Relaxed structures from a DFT study of Cu substituting for Ru at the Σ7 (321)[-111] symmetric tilt grain boundary in CsCl-type RuAl

They can include metastable forms and reference structures, such as a clean host or a free molecule. Learned potentials proposed many of the starting structures, and made any amorphous part.

A periodic cell (Al90CuRu89), relaxed in r2SCAN with the first 24 atoms held:
180
Lattice="8.6113 -6.4441 0 6.889 6.4441 0 0 0 24.3946" pbc="T T T"
Ru 3.424 -1.049 1.202
Ru 8.591 -1.049 1.202
Ru 13.757 -1.049 1.202
Al 6.037 -1.088 1.291
Al 11.203 -1.088 1.291
Al 7.759 5.356 1.291
Al 5.936 -0.895 22.916
Al 11.103 -0.895 22.916
Al 7.659 5.549 22.916
Ru 3.324 -0.909 22.984
Ru 8.491 -0.909 22.984
Ru 13.658 -0.909 22.984
Al 4.276 -3.051 24.081
Al 9.443 -3.051 24.081
Al 5.999 3.393 24.081
Ru 6.864 -3.088 24.207
Ru 12.03 -3.088 24.207
Ru 8.586 3.356 24.207
Al 7.646 -5.486 24.324
Al 4.201 0.958 24.324
Al 9.368 0.958 24.324
Ru 1.652 1.001 24.379
Ru 6.818 1.001 24.379
Ru 11.985 1.001 24.379
Ru 8.754 -5.123 2.077
Ru 5.31 1.322 2.077
Ru 10.475 1.321 2.076
Al 2.76 1.318 2.186
Al 7.925 1.316 2.185
Al 13.092 1.315 2.185
Ru 5.088 -2.871 2.713
Ru 10.257 -2.871 2.715
Ru 6.811 3.572 2.714
Al 7.678 -2.841 2.766
Al 4.234 3.604 2.769
Al 9.4 3.604 2.768
Ru 1.731 -0.533 3.624
Al 4.326 -0.533 3.638
Ru 6.897 -0.534 3.624
Al 9.493 -0.533 3.638
Ru 12.065 -0.534 3.624
Al 14.659 -0.535 3.637
Al 9.54 -4.661 4.492
Ru 6.95 -4.65 4.465
Ru 3.506 1.796 4.47
Al 6.096 1.783 4.493
Ru 8.67 1.795 4.466
Al 11.26 1.783 4.49
Ru 3.44 -2.367 5.184
Al 6.008 -2.373 5.167
Ru 8.608 -2.368 5.182
Al 11.176 -2.373 5.172
Ru 5.165 4.075 5.188
Al 7.731 4.069 5.17
Al 2.605 -0.062 6.019
Ru 5.189 -0.059 6.019
Al 7.772 -0.06 6.018
Ru 10.357 -0.059 6.02
Al 12.938 -0.063 6.014
Ru 6.913 6.38 6.02
Al 7.813 -4.191 6.864
Ru 10.385 -4.197 6.859
Ru 6.936 2.249 6.862
Al 4.371 2.253 6.879
Al 9.534 2.254 6.87
Ru 12.104 2.251 6.852
Al 4.298 -1.899 7.564
Ru 6.89 -1.909 7.579
Al 9.47 -1.896 7.56
Ru 12.063 -1.91 7.582
Al 6.025 4.547 7.578
Ru 8.612 4.534 7.582
Al 0.874 0.39 8.404
Ru 3.471 0.406 8.412
Al 6.043 0.395 8.407
Ru 8.635 0.409 8.41
Al 11.214 0.396 8.405
Ru 13.801 0.408 8.399
Al 6.147 -3.71 9.256
Ru 8.722 -3.703 9.279
Al 11.32 -3.707 9.261
Ru 5.274 2.743 9.33
Al 7.871 2.742 9.259
Ru 10.438 2.737 9.296
Al 2.499 -1.45 9.905
Al 7.673 -1.45 9.9
Al 12.849 -1.447 9.915
Ru 5.11 -1.473 9.977
Ru 10.291 -1.473 9.972
Ru 6.826 4.984 10.015
Al 7.823 -5.496 10.697
Al 4.363 0.94 10.73
Al 9.536 0.945 10.722
Ru 12.155 0.935 10.787
Ru 1.799 0.968 10.8
Ru 6.967 0.982 10.811
Al 9.492 -3.339 12.001
Al 11.217 3.064 11.999
Al 6.037 3.167 12.045
Ru 6.911 -3.366 12.058
Al 6.099 -0.944 12.122
Ru 8.626 -0.943 12.146
Al 11.222 -0.925 12.117
Cu 13.76 -0.899 12.121
Ru 3.464 3.135 12.083
Ru 8.611 3.125 12.068
Al 7.818 5.528 12.126
Ru 3.493 -0.961 12.151
Ru 1.753 1.041 13.41
Ru 6.928 1.044 13.401
Ru 12.115 1.012 13.405
Al 7.781 -5.427 13.517
Al 4.319 1.042 13.491
Al 9.5 1.048 13.491
Ru 6.773 5.06 14.231
Ru 5.047 -1.36 14.272
Ru 10.236 -1.363 14.268
Al 12.801 -1.338 14.326
Al 2.43 -1.34 14.358
Al 7.609 -1.342 14.361
Ru 8.689 -3.596 14.913
Ru 5.244 2.853 14.883
Ru 10.412 2.854 14.906
Al 6.11 -3.621 14.958
Al 11.281 -3.613 14.956
Al 7.838 2.822 14.965
Al 0.829 0.504 15.819
Ru 3.429 0.521 15.815
Al 6.005 0.518 15.823
Ru 8.603 0.52 15.814
Al 11.178 0.52 15.814
Ru 13.761 0.522 15.821
Ru 12.01 -1.793 16.638
Al 4.243 -1.785 16.678
Ru 6.834 -1.795 16.65
Al 9.415 -1.787 16.672
Ru 8.557 4.648 16.651
Al 5.971 4.664 16.663
Al 7.764 -4.07 17.357
Ru 10.331 -4.08 17.366
Al 4.319 2.376 17.352
Ru 6.884 2.369 17.369
Al 9.486 2.375 17.355
Ru 12.053 2.369 17.376
Ru 8.584 -6.377 18.207
Al 2.556 0.068 18.206
Ru 5.139 0.071 18.206
Al 7.724 0.07 18.204
Ru 10.307 0.069 18.202
Al 12.889 0.067 18.206
Ru 3.389 -2.236 19.045
Al 5.96 -2.238 19.046
Ru 8.557 -2.236 19.043
Al 11.129 -2.239 19.036
Ru 5.113 4.208 19.04
Al 7.683 4.204 19.045
Ru 6.878 -4.516 19.767
Al 9.467 -4.526 19.758
Ru 3.433 1.93 19.766
Al 6.021 1.917 19.759
Ru 8.598 1.928 19.768
Al 11.187 1.916 19.759
Ru 1.68 -0.386 20.592
Al 4.271 -0.368 20.592
Ru 6.846 -0.386 20.591
Al 9.438 -0.368 20.59
Ru 12.012 -0.387 20.589
Al 14.604 -0.37 20.594
Al 7.628 -2.708 21.448
Al 4.184 3.737 21.447
Al 9.35 3.735 21.448
Ru 5.057 -2.697 21.469
Ru 10.225 -2.695 21.466
Ru 6.781 3.747 21.468
Al 2.627 1.488 22.093
Al 7.793 1.486 22.093
Al 12.96 1.484 22.092
Ru 8.636 -4.946 22.174
Ru 5.191 1.498 22.174
Ru 10.358 1.496 22.174

A periodic cell (Al90CuRu89), relaxed in r2SCAN with the first 24 atoms held:
180
Lattice="8.6113 -6.4441 0 6.889 6.4441 0 0 0 24.3946" pbc="T T T"
Ru 3.424 -1.049 1.202
Ru 8.591 -1.049 1.202
Ru 13.757 -1.049 1.202
Al 6.037 -1.088 1.291
Al 11.203 -1.088 1.291
Al 7.759 5.356 1.291
Al 5.936 -0.895 22.916
Al 11.103 -0.895 22.916
Al 7.659 5.549 22.916
Ru 3.324 -0.909 22.984
Ru 8.491 -0.909 22.984
Ru 13.658 -0.909 22.984
Al 4.276 -3.051 24.081
Al 9.443 -3.051 24.081
Al 5.999 3.393 24.081
Ru 6.864 -3.088 24.207
Ru 12.03 -3.088 24.207
Ru 8.586 3.356 24.207
Al 7.646 -5.486 24.324
Al 4.201 0.958 24.324
Al 9.368 0.958 24.324
Ru 1.652 1.001 24.379
Ru 6.818 1.001 24.379
Ru 11.985 1.001 24.379
Ru 8.757 -5.143 2.078
Ru 5.314 1.298 2.078
Ru 10.482 1.302 2.079
Al 2.762 1.295 2.186
Al 7.93 1.293 2.19
Al 13.097 1.298 2.187
Ru 5.105 -2.892 2.709
Ru 10.271 -2.893 2.705
Ru 6.827 3.549 2.702
Al 7.692 -2.859 2.76
Al 4.247 3.583 2.756
Al 9.415 3.584 2.76
Ru 1.744 -0.563 3.623
Al 4.338 -0.566 3.636
Ru 6.91 -0.564 3.628
Al 9.504 -0.564 3.635
Ru 12.077 -0.561 3.623
Al 14.671 -0.564 3.632
Ru 6.968 -4.679 4.463
Al 9.557 -4.693 4.485
Al 6.113 1.75 4.487
Ru 3.523 1.761 4.459
Ru 8.691 1.761 4.465
Al 11.282 1.752 4.49
Ru 3.462 -2.406 5.182
Al 6.032 -2.41 5.179
Ru 8.628 -2.403 5.183
Al 11.193 -2.412 5.158
Ru 5.184 4.04 5.175
Al 7.749 4.033 5.161
Al 2.627 -0.103 6.009
Ru 5.213 -0.105 6.018
Al 7.792 -0.109 6.019
Ru 10.377 -0.103 6.017
Al 12.96 -0.101 6.008
Ru 6.932 6.343 6.01
Ru 10.405 -4.242 6.848
Al 7.834 -4.232 6.859
Al 4.39 2.204 6.85
Ru 6.963 2.2 6.851
Al 9.558 2.202 6.863
Ru 12.129 2.201 6.86
Al 4.334 -1.953 7.57
Ru 6.926 -1.961 7.607
Al 9.5 -1.95 7.572
Ru 12.089 -1.96 7.56
Al 6.055 4.498 7.56
Ru 8.643 4.482 7.571
Al 0.909 0.337 8.389
Ru 3.505 0.349 8.394
Al 6.083 0.336 8.404
Ru 8.669 0.348 8.406
Al 11.243 0.336 8.406
Ru 13.834 0.356 8.393
Al 11.343 -3.767 9.236
Al 6.163 -3.771 9.275
Ru 8.736 -3.779 9.283
Ru 5.298 2.667 9.258
Al 7.891 2.681 9.254
Ru 10.454 2.666 9.283
Al 2.55 -1.511 9.896
Al 12.89 -1.519 9.884
Ru 5.164 -1.524 9.984
Al 7.756 -1.516 9.967
Ru 10.345 -1.542 9.976
Ru 6.881 4.923 9.969
Al 7.845 -5.583 10.719
Al 9.586 0.846 10.728
Al 4.421 0.869 10.708
Ru 1.848 0.896 10.772
Ru 7.036 0.883 10.786
Ru 12.183 0.863 10.8
Al 6.089 3.05 11.844
Al 9.501 -3.381 11.898
Ru 3.508 3.046 11.938
Al 11.232 3.032 11.861
Ru 6.899 -3.391 12.049
Ru 8.65 3.111 12.003
Al 6.134 -0.969 12.133
Al 7.813 5.492 12.122
Ru 3.503 -1.014 12.174
Al 11.233 -1.014 12.17
Ru 13.779 -1.03 12.178
Ru 8.7 -0.992 12.277
Ru 12.043 1.014 13.419
Ru 1.759 1.058 13.371
Ru 6.879 1.069 13.406
Al 7.75 -5.377 13.492
Al 4.293 1.079 13.482
Al 9.436 1.112 13.459
Ru 4.999 -1.301 14.274
Ru 6.772 5.158 14.284
Al 2.403 -1.292 14.381
Al 7.533 -1.285 14.382
Al 12.801 -1.265 14.408
Cu 10.227 -1.246 14.416
Ru 8.681 -3.477 14.819
Al 6.076 -3.58 14.949
Ru 5.203 2.908 14.878
Ru 10.388 2.883 14.895
Al 11.251 -3.603 14.953
Al 7.796 2.869 14.96
Al 0.832 0.595 15.813
Ru 3.42 0.56 15.821
Al 5.982 0.571 15.829
Ru 8.588 0.552 15.791
Ru 13.765 0.588 15.822
Al 11.184 0.626 15.882
Ru 11.943 -1.745 16.618
Al 4.214 -1.753 16.684
Ru 6.807 -1.754 16.651
Al 9.355 -1.76 16.724
Al 5.937 4.695 16.673
Ru 8.531 4.689 16.658
Al 4.298 2.423 17.348
Al 7.759 -4.018 17.35
Ru 10.314 -4.032 17.366
Ru 6.862 2.407 17.375
Al 9.466 2.409 17.353
Ru 12.047 2.424 17.396
Ru 8.564 -6.34 18.2
Al 2.534 0.103 18.207
Ru 5.117 0.106 18.208
Al 7.703 0.102 18.204
Ru 10.279 0.102 18.206
Al 12.867 0.099 18.204
Al 11.112 -2.205 19.045
Ru 5.097 4.234 19.036
Al 7.663 4.235 19.045
Ru 3.371 -2.208 19.05
Al 5.945 -2.198 19.057
Ru 8.536 -2.21 19.067
Ru 6.862 -4.49 19.768
Al 9.452 -4.508 19.756
Al 6.003 1.944 19.759
Al 11.17 1.938 19.764
Ru 3.414 1.953 19.766
Ru 8.581 1.956 19.77
Ru 1.669 -0.366 20.594
Ru 6.837 -0.361 20.596
Ru 12.005 -0.366 20.595
Al 4.261 -0.344 20.594
Al 9.43 -0.342 20.596
Al 14.594 -0.349 20.587
Al 9.337 3.748 21.45
Al 4.173 3.75 21.44
Ru 5.045 -2.681 21.469
Al 7.612 -2.699 21.459
Ru 10.212 -2.683 21.466
Ru 6.766 3.763 21.463
Al 2.624 1.5 22.095
Al 7.788 1.502 22.098
Al 12.956 1.498 22.096
Ru 8.633 -4.937 22.176
Ru 5.186 1.51 22.177
Ru 10.351 1.512 22.18

A periodic cell (Al90CuRu89), relaxed in r2SCAN with the first 24 atoms held:
180
Lattice="8.6113 -6.4441 0 6.889 6.4441 0 0 0 24.3946" pbc="T T T"
Ru 3.424 -1.049 1.202
Ru 8.591 -1.049 1.202
Ru 13.757 -1.049 1.202
Al 6.037 -1.088 1.291
Al 11.203 -1.088 1.291
Al 7.759 5.356 1.291
Al 5.936 -0.895 22.916
Al 11.103 -0.895 22.916
Al 7.659 5.549 22.916
Ru 3.324 -0.909 22.984
Ru 8.491 -0.909 22.984
Ru 13.658 -0.909 22.984
Al 4.276 -3.051 24.081
Al 9.443 -3.051 24.081
Al 5.999 3.393 24.081
Ru 6.864 -3.088 24.207
Ru 12.03 -3.088 24.207
Ru 8.586 3.356 24.207
Al 7.646 -5.486 24.324
Al 4.201 0.958 24.324
Al 9.368 0.958 24.324
Ru 1.652 1.001 24.379
Ru 6.818 1.001 24.379
Ru 11.985 1.001 24.379
Ru 8.756 -5.133 2.076
Ru 5.312 1.312 2.075
Ru 10.48 1.312 2.077
Al 2.762 1.304 2.189
Al 7.928 1.306 2.185
Al 13.095 1.307 2.186
Ru 5.097 -2.882 2.709
Ru 10.264 -2.882 2.705
Ru 6.82 3.562 2.71
Al 7.686 -2.848 2.765
Al 4.24 3.594 2.762
Al 9.408 3.595 2.764
Ru 1.739 -0.547 3.628
Al 4.334 -0.547 3.639
Ru 6.903 -0.547 3.624
Al 9.497 -0.55 3.634
Ru 12.07 -0.546 3.624
Al 14.664 -0.549 3.631
Ru 6.959 -4.662 4.464
Al 9.551 -4.672 4.487
Ru 3.516 1.78 4.467
Al 6.104 1.765 4.489
Ru 8.683 1.779 4.462
Al 11.272 1.771 4.489
Ru 3.451 -2.382 5.185
Al 6.019 -2.388 5.17
Ru 8.619 -2.384 5.184
Al 11.183 -2.391 5.163
Ru 5.17 4.057 5.179
Al 7.74 4.051 5.168
Al 2.62 -0.077 6.029
Ru 5.2 -0.079 6.024
Al 7.781 -0.081 6.011
Ru 10.367 -0.08 6.014
Al 12.954 -0.073 6.015
Ru 6.923 6.366 6.003
Al 7.827 -4.215 6.868
Ru 10.394 -4.216 6.856
Al 4.376 2.223 6.876
Ru 6.947 2.225 6.852
Al 9.544 2.233 6.861
Ru 12.115 2.228 6.855
Al 6.042 4.527 7.548
Al 4.32 -1.916 7.57
Ru 6.918 -1.932 7.576
Al 9.493 -1.927 7.57
Ru 12.082 -1.925 7.568
Ru 8.628 4.516 7.584
Al 0.886 0.371 8.373
Al 6.056 0.374 8.407
Ru 8.656 0.377 8.398
Al 11.23 0.353 8.399
Ru 13.828 0.383 8.414
Ru 3.463 0.387 8.459
Al 6.172 -3.729 9.249
Al 11.335 -3.707 9.226
Al 7.883 2.701 9.242
Ru 8.742 -3.759 9.315
Ru 5.279 2.733 9.289
Ru 10.467 2.682 9.279
Al 2.548 -1.552 9.9
Al 7.702 -1.486 9.905
Al 12.856 -1.458 9.905
Ru 5.154 -1.504 9.969
Ru 10.304 -1.511 9.992
Ru 6.87 4.953 9.964
Al 7.791 -5.517 10.736
Cu 1.87 0.942 10.732
Al 4.462 0.941 10.711
Al 9.557 0.904 10.721
Ru 7.021 0.934 10.794
Ru 12.134 0.97 10.805
Al 6.055 3.086 11.945
Al 9.494 -3.383 11.956
Ru 6.908 -3.328 12.043
Ru 3.456 3.081 11.974
Ru 8.624 3.106 12.042
Al 11.209 3.178 12.017
Al 6.079 -0.927 12.122
Al 11.285 -0.947 12.129
Ru 3.428 -0.841 12.088
Al 7.815 5.522 12.114
Ru 8.657 -0.974 12.177
Ru 13.833 -0.959 12.162
Ru 1.733 1.063 13.383
Ru 6.913 1.051 13.405
Ru 12.08 1.056 13.401
Al 7.758 -5.362 13.495
Al 4.309 1.055 13.501
Al 9.472 1.078 13.487
Ru 5.027 -1.37 14.256
Al 2.438 -1.324 14.322
Ru 10.187 -1.323 14.274
Ru 6.755 5.105 14.266
Al 7.561 -1.316 14.372
Al 12.748 -1.315 14.37
Ru 8.665 -3.549 14.917
Ru 5.23 2.87 14.903
Ru 10.401 2.861 14.915
Al 6.097 -3.603 14.966
Al 11.25 -3.599 14.961
Al 7.82 2.847 14.956
Ru 3.411 0.543 15.81
Al 5.982 0.523 15.818
Ru 8.586 0.54 15.816
Al 11.163 0.536 15.83
Ru 13.76 0.54 15.817
Al 0.832 0.55 15.799
Ru 8.549 4.67 16.634
Al 4.231 -1.763 16.671
Ru 6.817 -1.78 16.663
Al 9.396 -1.767 16.686
Ru 11.988 -1.78 16.652
Al 5.957 4.673 16.675
Al 7.755 -4.054 17.359
Ru 10.321 -4.061 17.376
Al 4.308 2.389 17.353
Ru 6.874 2.379 17.366
Al 9.471 2.392 17.359
Ru 12.041 2.385 17.374
Ru 8.577 -6.361 18.199
Al 2.546 0.08 18.202
Ru 5.127 0.084 18.205
Al 7.713 0.084 18.208
Ru 10.296 0.084 18.21
Al 12.882 0.083 18.207
Ru 3.381 -2.224 19.043
Al 11.119 -2.226 19.048
Ru 5.104 4.219 19.043
Al 7.676 4.216 19.035
Al 5.949 -2.226 19.052
Ru 8.547 -2.224 19.051
Ru 6.869 -4.505 19.769
Al 9.457 -4.52 19.761
Ru 3.424 1.939 19.766
Al 6.014 1.928 19.759
Ru 8.59 1.94 19.768
Al 11.179 1.927 19.762
Ru 1.673 -0.38 20.589
Al 4.265 -0.36 20.594
Ru 6.84 -0.377 20.593
Al 9.433 -0.359 20.594
Ru 12.008 -0.377 20.593
Al 14.6 -0.359 20.589
Al 4.178 3.741 21.448
Al 9.345 3.741 21.447
Ru 5.053 -2.691 21.47
Al 7.622 -2.705 21.452
Ru 10.22 -2.692 21.469
Ru 6.775 3.755 21.465
Al 2.625 1.489 22.093
Al 7.79 1.493 22.095
Al 12.958 1.49 22.094
Ru 8.634 -4.944 22.176
Ru 5.189 1.503 22.175
Ru 10.355 1.502 22.176

A periodic cell (Al90CuRu89), relaxed in r2SCAN with the first 24 atoms held:
180
Lattice="8.6113 -6.4441 0 6.889 6.4441 0 0 0 24.3946" pbc="T T T"
Ru 3.424 -1.049 1.202
Ru 8.591 -1.049 1.202
Ru 13.757 -1.049 1.202
Al 6.037 -1.088 1.291
Al 11.203 -1.088 1.291
Al 7.759 5.356 1.291
Al 5.936 -0.895 22.916
Al 11.103 -0.895 22.916
Al 7.659 5.549 22.916
Ru 3.324 -0.909 22.984
Ru 8.491 -0.909 22.984
Ru 13.658 -0.909 22.984
Al 4.276 -3.051 24.081
Al 9.443 -3.051 24.081
Al 5.999 3.393 24.081
Ru 6.864 -3.088 24.207
Ru 12.03 -3.088 24.207
Ru 8.586 3.356 24.207
Al 7.646 -5.486 24.324
Al 4.201 0.958 24.324
Al 9.368 0.958 24.324
Ru 1.652 1.001 24.379
Ru 6.818 1.001 24.379
Ru 11.985 1.001 24.379
Ru 8.754 -5.11 2.073
Ru 5.309 1.336 2.074
Ru 10.473 1.338 2.07
Al 2.76 1.332 2.182
Al 7.924 1.334 2.18
Al 13.091 1.328 2.184
Ru 5.079 -2.857 2.714
Ru 10.245 -2.859 2.717
Ru 6.798 3.588 2.722
Al 7.665 -2.831 2.758
Al 4.225 3.619 2.779
Al 9.39 3.616 2.766
Ru 1.723 -0.515 3.621
Al 4.317 -0.512 3.635
Ru 6.891 -0.511 3.62
Al 9.488 -0.508 3.636
Ru 12.057 -0.514 3.622
Al 14.651 -0.515 3.643
Ru 6.939 -4.627 4.469
Al 9.531 -4.645 4.495
Ru 3.491 1.817 4.468
Al 6.082 1.808 4.495
Ru 8.658 1.82 4.466
Al 11.248 1.8 4.486
Ru 3.424 -2.346 5.178
Al 5.995 -2.34 5.155
Ru 8.591 -2.347 5.163
Al 11.164 -2.345 5.173
Ru 5.153 4.099 5.195
Al 7.715 4.095 5.174
Al 2.591 -0.032 6.013
Ru 5.175 -0.029 6.013
Al 7.764 -0.031 6.026
Ru 10.338 -0.033 6.022
Al 12.924 -0.036 6.023
Ru 6.899 6.413 6.027
Ru 12.102 2.296 6.834
Al 7.814 -4.153 6.882
Ru 10.373 -4.161 6.863
Al 4.355 2.294 6.879
Ru 6.924 2.275 6.861
Al 9.518 2.274 6.879
Al 4.282 -1.868 7.546
Al 9.424 -1.882 7.508
Ru 6.873 -1.878 7.572
Ru 12.012 -1.865 7.622
Al 6.003 4.573 7.566
Ru 8.601 4.571 7.576
Ru 3.46 0.436 8.406
Al 6.025 0.425 8.392
Al 0.872 0.455 8.417
Al 11.23 0.488 8.353
Ru 13.807 0.454 8.413
Ru 8.64 0.414 8.461
Al 7.859 2.778 9.247
Al 6.135 -3.678 9.25
Al 11.313 -3.7 9.254
Ru 5.257 2.778 9.321
Ru 10.44 2.775 9.299
Ru 8.727 -3.597 9.369
Al 2.462 -1.404 9.898
Al 7.563 -1.419 9.883
Cu 10.266 -1.387 9.863
Al 12.861 -1.403 9.882
Ru 5.05 -1.436 9.97
Ru 6.827 5.021 9.969
Al 7.801 -5.459 10.726
Al 4.336 0.981 10.727
Ru 1.792 1.025 10.832
Ru 6.92 1.026 10.788
Ru 12.099 0.981 10.786
Al 9.497 1.066 10.768
Ru 8.692 -0.943 11.986
Ru 6.876 -3.359 12.083
Ru 3.485 -0.949 12.127
Al 6.116 -0.931 12.1
Al 11.23 -0.948 12.087
Ru 13.773 -0.947 12.119
Ru 3.458 3.086 12.139
Ru 8.616 3.139 12.118
Al 7.798 5.535 12.121
Al 9.466 -3.349 12.233
Al 6.048 3.107 12.166
Al 11.204 3.086 12.153
Ru 1.804 0.996 13.438
Ru 6.983 0.993 13.406
Ru 12.127 0.992 13.412
Al 7.8 -5.452 13.504
Al 4.375 1.009 13.503
Al 9.531 0.96 13.495
Ru 5.097 -1.403 14.249
Al 7.69 -1.39 14.274
Ru 10.277 -1.432 14.261
Ru 6.808 5.035 14.267
Al 2.472 -1.393 14.35
Al 12.81 -1.388 14.355
Ru 8.699 -3.648 14.928
Ru 5.267 2.808 14.933
Ru 10.423 2.798 14.911
Al 6.126 -3.65 14.951
Al 11.302 -3.656 14.984
Al 7.855 2.788 14.962
Al 0.86 0.47 15.832
Ru 3.461 0.478 15.821
Al 6.037 0.475 15.812
Ru 8.621 0.478 15.813
Al 11.192 0.468 15.817
Ru 13.785 0.487 15.825
Ru 6.871 -1.823 16.616
Al 4.278 -1.823 16.662
Al 9.444 -1.818 16.664
Ru 12.034 -1.827 16.661
Al 5.997 4.632 16.677
Ru 8.586 4.614 16.654
Al 7.776 -4.095 17.366
Ru 10.347 -4.108 17.377
Al 4.336 2.341 17.368
Ru 6.905 2.335 17.371
Al 9.503 2.34 17.358
Ru 12.07 2.335 17.366
Ru 8.601 -6.4 18.213
Al 2.576 0.041 18.208
Ru 5.159 0.04 18.203
Al 7.74 0.038 18.201
Ru 10.323 0.042 18.207
Al 12.908 0.043 18.212
Ru 3.41 -2.259 19.041
Al 5.983 -2.262 19.027
Ru 8.575 -2.256 19.041
Al 11.144 -2.263 19.048
Ru 5.13 4.186 19.049
Al 7.7 4.181 19.047
Ru 6.89 -4.533 19.77
Al 9.48 -4.545 19.764
Ru 3.447 1.908 19.772
Al 6.036 1.896 19.76
Ru 8.614 1.908 19.767
Al 11.203 1.899 19.759
Ru 1.69 -0.403 20.591
Al 4.282 -0.387 20.591
Ru 6.856 -0.404 20.587
Al 9.448 -0.386 20.594
Ru 12.023 -0.401 20.592
Al 14.615 -0.386 20.596
Al 7.639 -2.717 21.448
Al 9.362 3.725 21.448
Ru 5.07 -2.707 21.467
Ru 10.236 -2.708 21.472
Al 4.193 3.725 21.452
Ru 6.792 3.735 21.473
Al 2.632 1.476 22.093
Al 7.8 1.474 22.09
Al 12.966 1.478 22.093
Ru 8.641 -4.956 22.175
Ru 5.199 1.487 22.174
Ru 10.365 1.488 22.174
